Relaxed point defects in BaMgO2 (P3121)

Each is one defect in a periodic cell, named by the atoms that it adds and removes. Nearby atoms may have rearranged, and its site needn't be the most stable one. Unless it was free, the lattice is the bulk crystal's, which may come from another functional.

One O vacancy (Ba18Mg18O35, charge +2), loosely relaxed in r2SCAN:
71
Lattice="8.8515 5.1104 0 0 10.2208 0 0 0 13.5067" pbc="T T T"
Ba 7.837 13.593 0.017
O 6.719 5.832 0.225
O 3.758 10.928 0.221
O 0.834 5.785 0.283
Mg 1.694 7.3 1.107
Mg 7.592 7.303 1.134
Mg 4.649 12.4 1.117
O 0.47 2.17 2.005
O 3.422 7.341 2
O 6.375 12.396 1.993
Ba 4.97 5.119 2.204
Ba 2.08 10.231 2.207
Ba 7.928 10.23 2.207
O 3.412 2.928 2.502
O 0.474 8.033 2.506
O 6.423 8.021 2.551
Mg 1.685 2.913 3.381
Mg 4.686 8.06 3.361
Mg 7.583 13.161 3.356
O 6.703 4.436 4.203
O 3.759 9.509 4.247
O 0.738 4.342 4.327
Ba 7.877 6.73 4.39
Ba 2.018 6.945 4.384
Ba 4.849 11.992 4.468
O 4.599 6.621 4.734
O 1.667 1.498 4.778
O 7.515 11.781 4.792
Mg 5.455 5.117 5.581
Mg 2.507 10.194 5.619
Mg 8.592 10.476 5.55
O 4.695 3.601 6.524
O 1.712 8.608 6.453
Ba 2.055 3.325 6.744
Ba 4.737 8.347 6.769
Ba 7.795 13.612 6.78
O 6.728 5.939 6.885
O 3.772 10.874 6.999
O 0.687 5.677 7.147
Mg 1.64 7.238 7.886
Mg 4.671 12.351 7.882
Mg 7.556 7.014 8.169
O 0.47 2.267 8.667
O 3.391 7.266 8.731
O 6.385 12.434 8.764
Ba 4.901 5.05 9.042
Ba 2.055 10.221 9.014
O 3.416 2.881 9.246
O 0.466 8.057 9.235
O 6.337 8.094 9.154
Ba 7.913 10.253 9.175
Mg 1.681 2.937 10.118
Mg 4.628 8.033 10.109
Mg 7.606 13.194 10.134
O 6.726 4.485 10.948
O 0.801 4.407 11.029
O 3.761 9.532 10.972
Ba 1.926 6.894 11.269
Ba 4.878 11.985 11.28
Ba 7.842 6.9 11.385
O 1.627 1.489 11.471
O 4.619 6.628 11.485
O 7.597 11.75 11.512
Mg 5.47 5.122 12.356
Mg 2.504 10.225 12.357
Mg 8.434 10.244 12.423
O 4.645 3.612 13.244
O 1.669 8.716 13.237
O 7.553 8.746 13.281
Ba 1.959 3.345 13.499
Ba 4.865 8.472 13.491

One Ba vacancy (Ba17Mg18O36, charge -2), relaxed in r2SCAN:
71
Lattice="8.8515 5.1104 0 0 10.2208 0 0 0 13.5067" pbc="T T T"
Ba 1.934 3.3 0.071
Ba 4.806 8.533 0.074
O 3.894 10.97 0.07
Ba 7.891 13.598 0.079
O 0.881 5.796 0.213
O 6.761 5.811 0.245
Mg 1.721 7.367 1.137
Mg 7.559 7.353 1.104
Mg 4.617 12.394 1.128
O 0.378 2.476 2.015
O 3.44 7.216 2.007
O 6.327 12.406 2.021
Ba 8.053 10.222 2.249
Ba 5.002 5.109 2.251
O 3.44 3.007 2.492
O 0.378 7.753 2.484
O 6.325 8.04 2.481
Mg 1.721 2.859 3.363
Mg 4.614 8.051 3.374
Mg 7.56 13.095 3.398
O 0.883 4.431 4.288
O 6.766 4.418 4.258
Ba 1.933 6.934 4.433
Ba 7.893 6.857 4.424
O 3.896 9.477 4.431
Ba 4.802 11.922 4.425
O 4.633 6.581 4.746
O 7.508 11.696 4.805
O 1.682 1.586 4.873
Mg 5.49 5.089 5.619
Mg 2.495 10.212 5.593
Mg 8.432 10.205 5.623
O 4.647 3.576 6.497
O 1.624 8.716 6.487
O 7.582 8.684 6.473
Ba 1.951 3.373 6.742
Ba 4.886 8.455 6.717
Ba 7.81 13.532 6.744
O 0.773 5.811 7.036
O 6.715 5.777 7.028
O 3.723 10.894 7.062
Mg 1.687 7.296 7.869
Mg 7.6 7.284 7.862
Mg 4.636 12.386 7.889
O 0.469 2.204 8.748
O 3.424 7.286 8.731
O 6.374 12.415 8.76
Ba 5.002 5.114 9.005
Ba 2.019 10.226 9.003
Ba 7.94 10.225 9.005
O 6.374 8.032 9.246
O 3.424 2.94 9.275
O 0.47 8.022 9.258
Mg 1.686 2.929 10.136
Mg 4.636 8.059 10.119
Mg 7.601 13.163 10.145
O 3.723 9.551 10.941
O 0.775 4.414 10.972
O 6.717 4.449 10.979
Ba 1.95 6.854 11.261
Ba 7.807 6.918 11.263
Ba 4.887 11.993 11.287
O 1.623 1.507 11.516
O 4.647 6.647 11.51
O 7.584 11.762 11.533
Mg 5.491 5.135 12.388
Mg 2.497 10.234 12.412
Mg 8.432 10.241 12.385
O 1.682 8.638 13.131
O 7.506 8.75 13.2
O 4.635 3.641 13.259

One Ba vacancy (Ba17Mg18O36, charge -1, atomic moments summing to 0.9 μB), loosely relaxed in r2SCAN:
71
Lattice="8.8515 5.1104 0 0 10.2208 0 0 0 13.5067" pbc="T T T"
Ba 1.931 3.297 0.048
Ba 4.812 8.527 0.045
Ba 7.88 13.618 0.032
O 3.888 10.976 0.071
O 0.871 5.801 0.222
O 6.747 5.811 0.25
Mg 7.559 7.345 1.097
Mg 1.729 7.359 1.12
Mg 4.625 12.397 1.126
O 0.371 2.482 2.027
O 3.432 7.241 2.023
O 6.343 12.422 2.012
Ba 5.021 5.112 2.252
Ba 8.033 10.205 2.255
O 3.445 3.006 2.485
O 0.372 7.726 2.468
O 6.325 8.018 2.483
Mg 1.732 2.859 3.366
Mg 4.62 8.056 3.385
Mg 7.557 13.101 3.406
O 6.761 4.424 4.248
O 0.877 4.422 4.278
O 3.897 9.484 4.433
Ba 1.943 6.92 4.479
Ba 7.892 6.852 4.458
Ba 4.813 11.944 4.455
O 4.625 6.577 4.74
O 7.52 11.693 4.793
O 1.688 1.583 4.863
Mg 5.49 5.088 5.621
Mg 2.491 10.212 5.602
Mg 8.433 10.205 5.627
O 4.646 3.576 6.496
O 1.622 8.711 6.479
O 7.589 8.682 6.472
Ba 4.889 8.459 6.742
Ba 1.952 3.373 6.755
Ba 7.806 13.536 6.754
O 0.782 5.81 7.03
O 6.715 5.78 7.021
O 3.722 10.897 7.055
Mg 1.688 7.299 7.869
Mg 7.596 7.284 7.865
Mg 4.638 12.385 7.888
O 3.421 7.284 8.739
O 0.463 2.208 8.755
O 6.374 12.41 8.76
Ba 5.007 5.113 8.999
Ba 2.016 10.222 8.998
Ba 7.931 10.224 9.003
O 6.371 8.035 9.248
O 3.422 2.936 9.271
O 0.464 8.02 9.252
Mg 1.687 2.929 10.137
Mg 4.635 8.059 10.119
Mg 7.596 13.165 10.141
O 0.784 4.416 10.98
O 6.717 4.45 10.985
O 3.722 9.547 10.953
Ba 1.949 6.856 11.239
Ba 7.808 6.92 11.252
Ba 4.897 11.99 11.269
O 1.624 1.509 11.521
O 4.646 6.651 11.514
O 7.594 11.765 11.535
Mg 5.485 5.134 12.384
Mg 2.491 10.235 12.407
Mg 8.428 10.237 12.381
O 1.687 8.637 13.136
O 7.51 8.751 13.212
O 4.63 3.638 13.263

One Mg vacancy (Ba18Mg17O36, charge -2), relaxed in r2SCAN:
71
Lattice="8.8515 5.1104 0 0 10.2208 0 0 0 13.5067" pbc="T T T"
Ba 4.848 8.471 0.012
Ba 7.844 13.56 0.023
O 6.762 5.764 0.237
O 0.756 5.801 0.28
O 3.732 10.914 0.262
Mg 1.666 7.293 1.15
Mg 7.632 7.268 1.075
Mg 4.63 12.395 1.133
O 0.513 2.265 1.916
O 3.432 7.233 1.933
O 6.372 12.437 1.97
Ba 5.045 5.069 2.264
Ba 7.839 10.206 2.272
O 3.42 3.003 2.448
O 6.435 7.901 2.468
O 0.45 8.036 2.543
Ba 2.079 10.247 2.51
Mg 1.686 3.073 3.302
Mg 4.707 7.927 3.293
Mg 7.538 13.12 3.413
O 4.052 9.523 4.029
O 0.752 4.53 4.184
O 6.762 4.45 4.259
Ba 1.918 6.937 4.544
Ba 7.91 6.874 4.513
O 1.701 1.713 4.666
O 4.573 6.53 4.687
Ba 4.632 11.874 4.672
O 7.508 11.745 4.814
Mg 5.486 5.11 5.628
Mg 8.373 10.221 5.629
O 7.506 8.699 6.445
O 4.576 3.689 6.571
O 1.701 8.508 6.592
Ba 4.63 8.569 6.586
Ba 1.922 3.288 6.714
Ba 7.914 13.579 6.745
O 6.759 5.774 6.999
O 0.754 5.688 7.074
O 4.05 10.918 7.229
Mg 7.537 7.324 7.845
Mg 1.685 7.148 7.955
Mg 4.708 12.513 7.965
O 0.451 2.186 8.712
O 3.419 7.22 8.809
Ba 2.079 10.199 8.751
O 6.436 12.542 8.788
Ba 5.044 5.156 8.991
Ba 7.839 10.238 8.984
O 3.434 2.989 9.324
O 0.512 7.959 9.34
O 6.373 8.006 9.289
Mg 1.667 2.929 10.105
Mg 4.63 8.046 10.125
Mg 7.632 13.175 10.181
O 0.759 4.419 10.978
O 6.763 4.457 11.02
O 3.736 9.528 10.997
Ba 7.843 6.886 11.233
Ba 4.846 11.977 11.245
Ba 1.949 6.864 11.273
O 1.656 1.536 11.523
O 4.638 6.635 11.545
O 7.518 11.728 11.54
Mg 5.492 5.11 12.382
Mg 2.475 10.22 12.381
Mg 8.39 10.221 12.381
O 4.64 3.584 13.219
O 1.655 8.682 13.236
O 7.518 8.711 13.22
Ba 1.952 3.363 13.489

One Mg vacancy (Ba18Mg17O36, charge -1, atomic moments summing to 0.8 μB), relaxed in r2SCAN:
71
Lattice="8.8515 5.1104 0 0 10.2208 0 0 0 13.5067" pbc="T T T"
Ba 4.857 8.465 0.005
Ba 7.84 13.561 0.013
O 6.754 5.771 0.24
O 0.769 5.795 0.274
O 3.73 10.911 0.267
Mg 1.671 7.286 1.141
Mg 7.628 7.267 1.088
Mg 4.635 12.391 1.132
O 0.512 2.238 1.939
O 3.427 7.24 1.949
O 6.376 12.428 1.972
Ba 7.854 10.214 2.247
Ba 5.043 5.071 2.252
Ba 2.069 10.229 2.436
O 3.432 2.981 2.468
O 6.426 7.922 2.48
O 0.458 8.023 2.537
Mg 1.699 3.058 3.29
Mg 4.694 7.944 3.3
Mg 7.548 13.125 3.403
O 4.006 9.533 4.056
O 0.755 4.479 4.21
O 6.756 4.446 4.258
Ba 1.929 6.901 4.501
Ba 7.872 6.878 4.511
Ba 4.683 11.888 4.642
O 1.698 1.703 4.692
O 4.586 6.552 4.7
O 7.512 11.742 4.803
Mg 5.478 5.109 5.627
Mg 8.369 10.225 5.628
O 7.507 8.713 6.462
O 4.584 3.667 6.554
O 1.711 8.501 6.562
Ba 4.674 8.555 6.612
Ba 1.929 3.315 6.744
Ba 7.878 13.579 6.747
O 0.756 5.742 7.048
O 6.751 5.782 6.996
O 3.994 10.908 7.207
Mg 7.544 7.321 7.855
Mg 1.698 7.159 7.973
Mg 4.691 12.5 7.955
O 0.456 2.198 8.715
O 3.43 7.241 8.795
Ba 2.067 10.216 8.835
O 6.427 12.52 8.769
Ba 5.042 5.154 9.001
Ba 7.847 10.23 9.007
O 3.428 2.983 9.309
O 0.509 7.986 9.316
O 6.376 8.012 9.29
Mg 1.67 2.936 10.113
Mg 4.635 8.05 10.13
Mg 7.625 13.173 10.168
O 0.771 4.426 10.981
O 6.751 4.449 11.014
O 3.733 9.533 10.993
Ba 7.839 6.884 11.245
Ba 1.949 6.871 11.285
Ba 4.852 11.984 11.254
O 1.659 1.528 11.511
O 4.631 6.634 11.54
O 7.528 11.726 11.526
Mg 5.485 5.111 12.381
Mg 2.48 10.222 12.383
Mg 8.395 10.221 12.38
O 4.634 3.587 13.227
O 1.658 8.691 13.248
O 7.532 8.713 13.236
Ba 1.951 3.354 13.481

One interstitial O atom (Ba18Mg18O37, charge -2), relaxed in r2SCAN:
73
Lattice="8.8515 5.1104 0 0 10.2208 0 0 0 13.5067" pbc="T T T"
O 0.442 0.768 0.001
Ba 1.832 3.177 0
Ba 4.832 8.372 0
Ba 7.932 13.742 0.001
O 0.794 5.696 0.31
O 6.406 5.832 0.3
O 3.723 10.874 0.283
Mg 7.768 7.078 0.987
Mg 4.632 12.378 1.104
Mg 1.689 7.197 1.15
O 6.354 12.415 1.993
O 3.38 7.228 2.088
O 0.368 2.458 2.24
Ba 7.929 10.094 2.233
Ba 1.89 10.32 2.176
Ba 4.949 5.095 2.261
O 3.418 2.87 2.518
O 0.472 8.034 2.495
O 6.35 7.975 2.487
Mg 7.59 13.128 3.348
Mg 4.639 8.032 3.379
Mg 1.737 3.016 3.463
O 6.771 4.442 4.225
O 3.772 9.518 4.283
O 0.929 4.528 4.355
Ba 7.825 6.918 4.46
Ba 1.929 6.954 4.493
Ba 4.887 11.948 4.454
O 1.698 1.564 4.818
O 4.626 6.626 4.798
O 7.57 11.741 4.768
Mg 5.512 5.115 5.607
Mg 2.525 10.247 5.643
Mg 8.435 10.259 5.659
O 4.675 3.575 6.417
O 1.648 8.741 6.497
O 7.551 8.737 6.472
Ba 1.974 3.421 6.753
Ba 4.882 8.46 6.753
Ba 7.833 13.569 6.752
O 6.745 5.798 7.009
O 3.789 10.91 7.034
O 0.757 5.838 7.089
Mg 4.666 12.435 7.847
Mg 1.671 7.332 7.9
Mg 7.611 7.311 7.862
O 0.504 2.254 8.688
O 3.424 7.32 8.707
O 6.382 12.428 8.737
Ba 5.054 5.149 9.014
Ba 2.077 10.238 9.045
Ba 7.902 10.208 9.052
O 3.456 3.069 9.152
O 6.356 8.026 9.224
O 0.461 8.086 9.282
Mg 1.743 3.013 10.043
Mg 4.635 8.033 10.127
Mg 7.573 13.138 10.158
O 0.775 4.396 10.989
O 6.72 4.427 11.012
O 3.731 9.487 11.019
Ba 1.936 6.834 11.244
O 1.942 1.548 11.265
Ba 7.99 6.799 11.333
Ba 4.774 11.917 11.273
O 4.568 6.542 11.419
O 7.573 11.711 11.512
Mg 5.386 5.062 12.356
Mg 8.402 10.201 12.402
Mg 2.244 10.268 12.519
O 4.532 3.536 13.196
O 1.845 8.465 13.206
O 7.554 8.663 13.223

One interstitial O atom (Ba18Mg18O37, charge -1, atomic moments summing to 0.9 μB), relaxed in r2SCAN:
73
Lattice="8.8515 5.1104 0 0 10.2208 0 0 0 13.5067" pbc="T T T"
Ba 1.887 3.27 0.001
Ba 4.832 8.371 0
Ba 7.915 13.709 -0.001
O 0.781 5.73 0.309
O 6.486 5.818 0.292
O 3.792 10.86 0.271
Mg 7.664 7.19 1.024
Mg 1.686 7.221 1.149
Mg 4.656 12.38 1.104
O 6.383 12.435 1.979
O 3.389 7.246 2.066
O 0.382 2.312 2.173
Ba 7.906 10.148 2.24
Ba 1.999 10.266 2.208
Ba 4.969 5.094 2.265
O 3.419 2.867 2.502
O 6.359 7.979 2.484
O 0.481 8.056 2.5
Mg 1.724 2.968 3.43
Mg 4.644 8.03 3.38
Mg 7.599 13.146 3.36
O 6.738 4.425 4.245
O 0.867 4.471 4.291
O 3.775 9.53 4.259
Ba 1.93 6.91 4.492
Ba 7.828 6.887 4.473
Ba 4.892 11.974 4.484
O 1.694 1.537 4.795
O 4.623 6.622 4.787
O 7.57 11.735 4.759
Mg 5.486 5.11 5.626
Mg 2.525 10.23 5.637
Mg 8.424 10.237 5.638
O 4.639 3.585 6.459
O 1.656 8.719 6.485
O 7.552 8.723 6.477
Ba 1.948 3.378 6.753
Ba 4.881 8.458 6.753
Ba 7.834 13.572 6.753
O 0.782 5.811 7.048
O 6.721 5.794 7.022
O 3.777 10.903 7.029
Mg 1.681 7.307 7.881
Mg 7.595 7.303 7.869
Mg 4.652 12.414 7.869
O 0.482 2.237 8.712
O 3.422 7.316 8.719
O 6.377 12.425 8.746
Ba 5.015 5.127 9.015
Ba 2.048 10.224 9.032
Ba 7.921 10.224 9.022
O 3.437 2.984 9.217
O 6.363 8.036 9.246
O 0.463 8.049 9.262
Mg 1.706 2.978 10.077
Mg 4.63 8.038 10.126
Mg 7.583 13.155 10.146
O 0.773 4.396 11.005
O 6.733 4.444 11.006
O 3.728 9.499 11.021
Ba 1.927 6.85 11.241
O 1.809 1.488 11.335
Ba 7.886 6.866 11.297
Ba 4.833 11.923 11.267
O 4.58 6.559 11.441
O 7.576 11.746 11.526
Mg 5.41 5.071 12.358
Mg 8.391 10.222 12.403
Mg 2.393 10.231 12.481
O 4.568 3.543 13.198
O 1.797 8.525 13.215
O 7.507 8.715 13.234
O 0.567 0.982 13.498

One interstitial Ba atom (Ba19Mg18O36, charge +2), loosely relaxed in r2SCAN:
73
Lattice="8.8515 5.1104 0 0 10.2208 0 0 0 13.5067" pbc="T T T"
Ba 2.036 3.527 -0.001
Ba 4.848 8.398 0.001
Ba 7.489 12.97 0.001
O 0.716 5.846 0.258
O 3.752 10.86 0.271
O 6.585 5.878 0.464
Mg 1.642 7.382 1.052
Mg 4.564 12.364 1.161
Mg 7.436 7.466 1.254
O 0.433 2.149 1.916
O 3.333 7.423 2.047
O 6.251 12.328 2.119
O 0.337 8.308 2.239
Ba 4.889 5.097 2.354
Ba 7.944 10.244 2.373
O 3.355 2.896 2.487
Ba 2.313 10.185 2.483
O 6.345 8.171 2.637
Mg 7.575 13.245 3.331
Mg 1.644 2.902 3.362
Mg 4.625 8.047 3.453
O 0.831 4.425 4.215
O 6.637 4.425 4.257
O 3.832 9.55 4.371
Ba 7.824 6.833 4.525
Ba 1.886 6.908 4.506
Ba 4.936 12.032 4.571
O 1.671 1.479 4.745
O 7.704 11.803 4.699
O 4.537 6.588 4.767
Mg 8.441 10.233 5.6
Mg 5.428 5.123 5.66
Mg 2.539 10.251 5.706
O 7.577 8.725 6.427
O 4.601 3.616 6.531
O 1.672 8.724 6.51
Ba 1.942 3.368 6.752
Ba 4.884 8.461 6.753
Ba 7.851 13.602 6.752
O 0.829 5.793 6.975
O 6.717 5.811 6.997
O 3.766 10.926 7.078
Mg 1.722 7.262 7.846
Mg 7.606 7.326 7.8
Mg 4.64 12.428 7.906
O 3.435 7.224 8.738
O 0.443 2.189 8.761
O 6.367 12.577 8.808
Ba 7.948 10.294 8.934
Ba 5.034 5.088 8.998
Ba 2.001 10.194 8.981
O 6.352 8.096 9.135
O 0.513 7.961 9.249
O 3.415 2.932 9.291
Mg 1.689 2.876 10.144
Mg 4.654 8.031 10.052
Mg 7.682 13.184 10.175
O 3.901 9.58 10.871
O 0.829 4.355 11.019
Ba 7.664 7.097 11.024
Ba 4.898 12 11.135
Ba 1.967 6.784 11.153
O 7.029 4.448 11.269
O 7.55 11.58 11.388
O 4.762 6.598 11.457
O 1.645 1.45 11.589
Mg 8.424 10.135 12.345
Mg 2.746 10.174 12.255
Mg 5.573 5.114 12.455
O 1.794 8.643 13.045
O 4.706 3.543 13.247
O 7.529 8.68 13.237
Ba 0.205 0.361 13.502

One interstitial Ba atom (Ba19Mg18O36, charge +1, atomic moments summing to 0.4 μB), loosely relaxed in r2SCAN:
73
Lattice="8.8515 5.1104 0 0 10.2208 0 0 0 13.5067" pbc="T T T"
Ba 0.175 0.306 0
Ba 4.893 8.479 0
O 0.72 5.806 0.27
O 3.489 10.915 0.317
O 6.556 5.845 0.498
Mg 1.653 7.36 1.029
Mg 4.553 12.317 1.145
Mg 7.443 7.418 1.275
O 0.388 2.061 2.023
O 3.33 7.451 2.052
O 0.336 8.267 2.235
O 6.193 12.464 2.208
Ba 7.877 10.3 2.333
Ba 4.87 5.056 2.353
O 3.33 2.883 2.488
Ba 2.256 10.179 2.517
O 6.338 8.203 2.609
Mg 7.58 13.286 3.35
Mg 1.63 2.904 3.375
Mg 4.627 8.064 3.442
O 0.815 4.442 4.205
O 6.682 4.481 4.297
O 3.859 9.578 4.371
Ba 1.881 6.912 4.475
Ba 7.821 6.874 4.524
Ba 4.931 12.054 4.556
O 7.713 11.834 4.713
O 1.674 1.506 4.79
O 4.544 6.609 4.766
Mg 8.442 10.255 5.597
Mg 5.436 5.152 5.673
Mg 2.561 10.268 5.708
O 7.569 8.751 6.423
O 4.607 3.638 6.535
O 1.698 8.727 6.48
Ba 1.952 3.384 6.753
Ba 4.89 8.472 6.753
Ba 7.866 13.627 6.754
O 0.846 5.81 6.97
O 6.706 5.835 7.026
O 3.792 10.931 7.084
Mg 1.742 7.285 7.833
Mg 7.61 7.353 7.798
Mg 4.658 12.439 7.909
O 0.465 2.205 8.717
O 3.451 7.242 8.739
O 6.391 12.594 8.792
Ba 7.972 10.299 8.948
Ba 5.042 5.084 9.031
Ba 2.038 10.21 8.982
O 6.365 8.13 9.137
O 0.538 8.028 9.209
O 3.437 2.926 9.302
Mg 1.698 2.864 10.132
Mg 4.669 8.04 10.065
Mg 7.714 13.207 10.154
O 3.935 9.592 10.897
O 0.831 4.327 11.019
Ba 7.691 7.036 10.999
Ba 1.942 6.748 11.153
Ba 4.98 11.974 11.174
O 6.983 4.422 11.266
O 7.695 11.595 11.297
O 1.589 1.367 11.483
O 4.786 6.61 11.454
Mg 2.701 10.155 12.229
Mg 8.389 10.103 12.361
Mg 5.546 5.112 12.477
O 1.783 8.602 13.009
O 4.665 3.529 13.238
O 7.704 8.483 13.189
Ba 1.961 3.399 13.505
Ba 7.446 12.903 13.504

One interstitial Mg atom (Ba18Mg19O36, charge +2), relaxed in r2SCAN:
73
Lattice="8.8515 5.1104 0 0 10.2208 0 0 0 13.5067" pbc="T T T"
O 0.883 5.818 0.219
O 6.558 6.033 0.257
O 4.129 10.684 0.367
Mg 1.672 7.326 1.125
Mg 7.428 7.578 1.124
Mg 5.927 10.178 1.126
Mg 4.626 12.434 1.124
O 6.387 11.988 1.883
O 0.348 2.443 1.991
O 3.372 7.254 2.032
Ba 4.88 5.105 2.29
Ba 1.967 10.239 2.279
O 6.212 8.611 2.373
Ba 8.484 10.258 2.449
O 3.412 2.838 2.489
O 0.422 8.004 2.477
Mg 4.596 8.136 3.327
Mg 7.543 13.042 3.332
Mg 1.718 2.899 3.429
O 6.616 4.321 4.115
O 3.618 9.521 4.224
O 1.038 4.425 4.411
Ba 7.773 6.875 4.512
Ba 2.008 6.958 4.586
Ba 4.903 11.891 4.555
O 1.554 1.447 4.728
O 4.762 6.665 4.653
O 7.635 11.665 4.741
Mg 5.471 5.076 5.574
Mg 2.453 10.225 5.646
Mg 8.487 10.201 5.698
O 4.632 3.579 6.473
O 1.63 8.715 6.509
O 7.617 8.668 6.497
Ba 4.915 8.465 6.738
Ba 7.833 13.545 6.744
Ba 1.944 3.316 6.799
O 6.76 5.777 6.918
O 3.762 10.914 6.976
O 0.806 5.776 7.103
Mg 7.626 7.236 7.878
Mg 1.691 7.296 7.877
Mg 4.648 12.392 7.878
O 3.448 7.301 8.652
O 0.471 2.143 8.838
O 6.372 12.418 8.78
Ba 5.013 5.087 8.954
Ba 2.064 10.208 9.009
Ba 7.919 10.195 9.019
O 0.488 8.056 9.245
O 3.438 2.889 9.285
O 6.388 7.961 9.256
Mg 4.627 7.974 10.056
Mg 7.622 13.21 10.11
Mg 1.72 2.911 10.182
O 6.824 4.491 11.026
O 3.786 9.444 11.014
O 0.701 4.32 11.103
Ba 1.827 6.854 11.17
Ba 7.864 6.935 11.243
Ba 4.963 11.919 11.202
O 4.504 6.425 11.342
O 7.655 11.85 11.533
O 1.803 1.542 11.642
Mg 5.484 5.072 12.325
Mg 2.64 10.21 12.424
Mg 8.361 10.309 12.43
O 4.689 3.573 13.261
Ba 4.577 8.005 13.304
O 1.713 8.743 13.275
O 7.139 9.151 13.385
Ba 1.99 3.441 13.466
Ba 7.853 13.642 13.481

O in place of one Ba atom (Ba17Mg18O37, charge -2), loosely relaxed in r2SCAN:
72
Lattice="8.8515 5.1104 0 0 10.2208 0 0 0 13.5067" pbc="T T T"
Ba 4.85 8.549 0.049
O 3.929 10.978 0.049
Ba 7.921 13.627 0.022
Ba 1.949 3.278 0.056
O 0.893 5.788 0.223
O 6.781 5.808 0.219
Mg 1.837 7.317 1.03
Mg 7.582 7.339 1.083
Mg 4.651 12.41 1.108
O 0.39 2.485 2
O 3.48 7.24 1.995
O 6.385 12.468 1.967
Ba 5.012 5.119 2.236
O 0.402 7.586 2.349
Ba 8.011 10.182 2.274
O 3.458 3.005 2.471
O 6.354 8.016 2.471
O 0.503 8.846 3.206
Mg 1.735 2.863 3.346
Mg 4.647 8.071 3.375
Mg 7.546 13.153 3.41
O 0.909 4.443 4.259
O 6.594 4.368 4.282
Ba 7.926 6.743 4.386
Ba 1.962 6.945 4.448
O 3.971 9.523 4.418
Ba 4.815 11.977 4.44
O 4.613 6.624 4.77
O 7.531 11.688 4.751
O 1.701 1.605 4.866
Mg 2.516 10.212 5.541
Mg 5.438 5.12 5.648
Mg 8.448 10.198 5.589
O 7.617 8.668 6.441
O 4.596 3.624 6.54
O 1.68 8.736 6.508
Ba 1.934 3.375 6.739
Ba 4.922 8.499 6.696
Ba 7.846 13.538 6.696
O 0.774 5.833 7.007
O 6.736 5.762 7.021
O 3.737 10.923 7.039
Mg 7.615 7.281 7.838
Mg 1.708 7.301 7.856
Mg 4.641 12.403 7.887
O 0.475 2.207 8.747
O 3.442 7.278 8.726
O 6.398 12.426 8.726
Ba 5.018 5.112 8.993
Ba 2.031 10.235 8.966
Ba 7.959 10.228 8.983
O 0.494 8.022 9.245
O 6.39 8.044 9.22
O 3.442 2.928 9.296
Mg 1.698 2.922 10.137
Mg 4.658 8.069 10.099
Mg 7.62 13.17 10.114
O 3.756 9.574 10.907
O 0.79 4.417 10.961
O 6.738 4.444 10.976
Ba 1.973 6.838 11.201
Ba 7.817 6.929 11.238
Ba 4.924 12.008 11.282
O 1.626 1.496 11.513
O 4.67 6.663 11.497
O 7.62 11.769 11.508
Mg 5.499 5.143 12.373
Mg 2.534 10.232 12.386
Mg 8.454 10.247 12.378
O 1.735 8.618 13.09
O 4.63 3.657 13.235
O 7.529 8.754 13.192

O in place of one Ba atom (Ba17Mg18O37, charge -4), relaxed in r2SCAN:
72
Lattice="8.8515 5.1104 0 0 10.2208 0 0 0 13.5067" pbc="T T T"
O 0.319 0.857 0.045
Ba 7.976 13.822 0.124
Ba 1.833 3.173 0.151
O 3.804 10.909 0.203
O 0.899 5.706 0.252
O 6.383 5.885 0.311
Mg 7.749 7.137 1.021
Mg 1.722 7.279 1.136
Mg 4.585 12.373 1.162
O 3.406 7.195 2.079
O 6.293 12.391 2.055
Ba 7.994 10.141 2.245
O 0.316 2.662 2.257
Ba 4.952 5.1 2.276
O 0.377 7.752 2.471
O 6.349 7.988 2.501
O 3.433 2.97 2.559
Mg 4.642 8.034 3.377
Mg 7.558 13.056 3.388
Mg 1.749 2.931 3.486
O 6.809 4.399 4.243
O 1.015 4.52 4.425
Ba 7.899 6.843 4.4
Ba 1.937 6.99 4.423
Ba 4.814 11.884 4.429
O 3.895 9.444 4.462
O 4.656 6.57 4.787
O 7.53 11.676 4.821
O 1.736 1.607 4.96
Mg 5.541 5.061 5.603
Mg 2.533 10.216 5.672
Mg 8.462 10.208 5.677
O 4.715 3.535 6.465
O 1.647 8.699 6.515
O 7.608 8.654 6.47
Ba 4.931 8.407 6.732
Ba 2.004 3.425 6.801
Ba 7.849 13.501 6.763
O 6.794 5.722 6.992
O 3.81 10.854 7.099
O 0.692 5.815 7.165
Mg 7.701 7.212 7.835
Mg 1.678 7.295 7.914
Mg 4.687 12.38 7.893
O 0.57 2.17 8.712
O 3.451 7.22 8.683
O 6.419 12.432 8.77
Ba 5.12 5.07 9.02
Ba 7.837 10.139 9.092
O 3.481 3.027 9.209
O 6.444 7.847 9.191
Ba 2.186 10.171 9.164
O 0.499 8.069 9.316
Mg 1.764 2.935 10.101
Mg 4.732 7.92 10.063
Mg 7.614 13.123 10.206
O 4.122 9.533 10.792
O 0.753 4.34 10.974
O 6.743 4.409 11.058
Ba 1.954 6.766 11.248
O 1.948 1.473 11.354
O 4.569 6.496 11.401
Ba 7.995 6.805 11.373
Ba 4.79 11.911 11.37
O 7.62 11.701 11.535
Mg 5.391 5.062 12.391
Mg 8.441 10.199 12.418
Mg 2.057 10.404 12.911
O 1.831 8.476 13.097
O 7.526 8.714 13.233
O 4.53 3.584 13.284
Ba 4.793 8.45 13.49
